Relaxed structures from a DFT study of NH3 adsorbed on Mo(110) precovered with 10.7 O per nm²

They can include metastable forms and reference structures, such as a clean host or a free molecule. Learned potentials proposed many of the starting structures, and made any amorphous part.

A slab (H3Mo64NO12), relaxed in rev-vdW-DF2 with the first 32 atoms held:
80
Lattice="10.9074 0 0 -3.6358 10.2836 0 0 0 22.5" pbc="T T F"
Mo 0 0 6
Mo 2.727 0 6
Mo 5.454 0 6
Mo 8.181 0 6
Mo -0.909 2.571 6
Mo 1.818 2.571 6
Mo 4.545 2.571 6
Mo 7.272 2.571 6
Mo -1.818 5.142 6
Mo 0.909 5.142 6
Mo 3.636 5.142 6
Mo 6.363 5.142 6
Mo -2.727 7.713 6
Mo 0 7.713 6
Mo 2.727 7.713 6
Mo 5.454 7.713 6
Mo 0.909 1.285 8.226
Mo 3.636 1.285 8.226
Mo 6.363 1.285 8.226
Mo 9.089 1.285 8.226
Mo 0 3.856 8.226
Mo 2.727 3.856 8.226
Mo 5.454 3.856 8.226
Mo 8.181 3.856 8.226
Mo -0.909 6.427 8.226
Mo 1.818 6.427 8.226
Mo 4.545 6.427 8.226
Mo 7.272 6.427 8.226
Mo -1.818 8.998 8.226
Mo 0.909 8.998 8.226
Mo 3.636 8.998 8.226
Mo 6.363 8.998 8.226
Mo 7.301 2.563 10.45
Mo -0.938 10.28 10.45
Mo 7.244 10.266 10.435
Mo 5.412 0.005 10.455
Mo 8.162 0.007 10.486
Mo -0.87 2.534 10.487
Mo 1.888 2.526 10.456
Mo 4.584 2.548 10.451
Mo -1.741 5.146 10.462
Mo 0.991 5.113 10.494
Mo 3.708 5.129 10.485
Mo 6.431 5.148 10.464
Mo -2.718 7.706 10.467
Mo 0.019 7.71 10.477
Mo 2.748 7.714 10.491
Mo 5.456 7.711 10.466
Mo 0.336 3.761 12.649
Mo -1.895 8.88 12.644
Mo 0.82 8.914 12.647
Mo 0.727 1.085 12.669
Mo 6.112 1.224 12.664
Mo 8.812 1.299 12.732
Mo 3.171 3.829 12.687
Mo 5.85 3.882 12.68
Mo 8.566 3.943 12.676
Mo 1.95 6.32 12.748
Mo -0.749 6.359 12.738
Mo 4.691 6.373 12.746
Mo 7.402 6.391 12.736
Mo 3.519 8.945 12.686
Mo 6.265 8.913 12.69
Mo 3.356 1.138 12.812
O 4.673 2.511 13.707
O 7.423 2.507 13.673
O 1.774 2.562 13.69
O 10.168 0.376 13.845
O 0.553 5.34 13.9
O 3.3 5.415 13.94
O 6.029 5.449 13.942
O 8.757 5.459 13.948
O 2.147 8.028 13.878
O -0.548 8.063 13.905
O 4.841 8.062 13.91
O 7.645 8.07 13.906
N 3.324 0.561 15.033
H -0.454 9.856 15.276
H 2.555 1.112 15.436
H 4.19 0.891 15.473

A slab (H3Mo64NO12), relaxed in rev-vdW-DF2 with the first 32 atoms held:
80
Lattice="10.9074 0 0 -3.6358 10.2836 0 0 0 22.5" pbc="T T F"
Mo 0 0 6
Mo 2.727 0 6
Mo 5.454 0 6
Mo 8.181 0 6
Mo -0.909 2.571 6
Mo 1.818 2.571 6
Mo 4.545 2.571 6
Mo 7.272 2.571 6
Mo -1.818 5.142 6
Mo 0.909 5.142 6
Mo 3.636 5.142 6
Mo 6.363 5.142 6
Mo -2.727 7.713 6
Mo 0 7.713 6
Mo 2.727 7.713 6
Mo 5.454 7.713 6
Mo 0.909 1.285 8.226
Mo 3.636 1.285 8.226
Mo 6.363 1.285 8.226
Mo 9.089 1.285 8.226
Mo 0 3.856 8.226
Mo 2.727 3.856 8.226
Mo 5.454 3.856 8.226
Mo 8.181 3.856 8.226
Mo -0.909 6.427 8.226
Mo 1.818 6.427 8.226
Mo 4.545 6.427 8.226
Mo 7.272 6.427 8.226
Mo -1.818 8.998 8.226
Mo 0.909 8.998 8.226
Mo 3.636 8.998 8.226
Mo 6.363 8.998 8.226
Mo 1.828 2.564 10.402
Mo 3.656 5.143 10.448
Mo 7.277 10.264 10.448
Mo 2.739 0.005 10.471
Mo -0.863 2.539 10.475
Mo 4.544 2.558 10.472
Mo 7.292 2.553 10.464
Mo -1.755 5.097 10.489
Mo 0.954 5.11 10.475
Mo 6.397 5.122 10.489
Mo -2.697 7.687 10.489
Mo 0.024 7.7 10.464
Mo 2.734 7.715 10.492
Mo 5.467 7.703 10.479
Mo 1.831 10.275 10.46
Mo 4.545 10.276 10.492
Mo 3.58 1.325 12.576
Mo 5.586 3.896 12.647
Mo -1.811 8.86 12.647
Mo 0.857 1.075 12.686
Mo 9.098 1.173 12.661
Mo 6.324 1.306 12.744
Mo 0.179 3.729 12.689
Mo 8.369 3.736 12.725
Mo 2.908 3.976 12.686
Mo -0.732 6.29 12.725
Mo 7.408 6.331 12.736
Mo 4.67 6.444 12.73
Mo 1.926 6.457 12.661
Mo 6.388 8.875 12.73
Mo 0.877 9.027 12.744
Mo 3.667 8.976 12.751
O 2.029 2.421 13.696
O 10.404 0.284 13.924
O 4.83 0.441 13.883
O 7.677 0.373 13.895
O 6.877 2.947 13.869
O 8.775 5.363 13.913
O 3.201 5.522 13.924
O 5.965 5.465 13.902
O -0.486 7.959 13.869
O 7.744 7.98 13.902
O 2.208 8.063 13.895
O 4.979 8.048 13.965
N 0.018 3.84 14.983
H -0.793 4.4 15.277
H -0.077 2.902 15.388
H 0.861 4.262 15.388

A slab (H3Mo64NO12), relaxed in rev-vdW-DF2 with the first 32 atoms held:
80
Lattice="10.9074 0 0 -3.6358 10.2836 0 0 0 22.5" pbc="T T F"
Mo 0 0 6
Mo 2.727 0 6
Mo 5.454 0 6
Mo 8.181 0 6
Mo -0.909 2.571 6
Mo 1.818 2.571 6
Mo 4.545 2.571 6
Mo 7.272 2.571 6
Mo -1.818 5.142 6
Mo 0.909 5.142 6
Mo 3.636 5.142 6
Mo 6.363 5.142 6
Mo -2.727 7.713 6
Mo 0 7.713 6
Mo 2.727 7.713 6
Mo 5.454 7.713 6
Mo 0.909 1.285 8.226
Mo 3.636 1.285 8.226
Mo 6.363 1.285 8.226
Mo 9.089 1.285 8.226
Mo 0 3.856 8.226
Mo 2.727 3.856 8.226
Mo 5.454 3.856 8.226
Mo 8.181 3.856 8.226
Mo -0.909 6.427 8.226
Mo 1.818 6.427 8.226
Mo 4.545 6.427 8.226
Mo 7.272 6.427 8.226
Mo -1.818 8.998 8.226
Mo 0.909 8.998 8.226
Mo 3.636 8.998 8.226
Mo 6.363 8.998 8.226
Mo 7.277 2.585 10.435
Mo 7.247 10.261 10.437
Mo 5.409 0.009 10.465
Mo 8.135 0.009 10.507
Mo -0.888 2.54 10.485
Mo 1.88 2.531 10.465
Mo 4.584 2.546 10.474
Mo -1.755 5.149 10.455
Mo 0.977 5.121 10.493
Mo 3.713 5.127 10.472
Mo 6.429 5.154 10.467
Mo -2.72 7.713 10.479
Mo 0.005 7.713 10.455
Mo 2.739 7.716 10.476
Mo 5.474 7.705 10.46
Mo -0.926 10.268 10.471
Mo 3.563 8.956 12.616
Mo 0.73 1.104 12.67
Mo 6.145 1.207 12.695
Mo 8.855 1.341 12.684
Mo 0.306 3.76 12.662
Mo 3.154 3.823 12.694
Mo 5.811 3.879 12.673
Mo 8.53 3.963 12.663
Mo 1.92 6.311 12.673
Mo -0.773 6.379 12.719
Mo 4.637 6.415 12.748
Mo 7.378 6.398 12.741
Mo -1.858 8.884 12.655
Mo 0.859 8.909 12.712
Mo 6.277 8.948 12.704
Mo 3.295 1.182 12.799
O 7.431 2.518 13.691
O 1.737 2.595 13.722
O 4.572 2.606 13.734
O 10.179 0.4 13.859
O 0.552 5.366 13.866
O 3.239 5.46 13.914
O 5.99 5.479 13.935
O 8.743 5.474 13.946
O -0.496 8.046 13.936
O 4.822 8.095 13.918
O 7.66 8.092 13.898
O 2.219 9.854 13.904
N 3.361 0.587 15.011
H -0.574 9.925 15.278
H 4.319 0.719 15.356
H 2.757 1.272 15.483
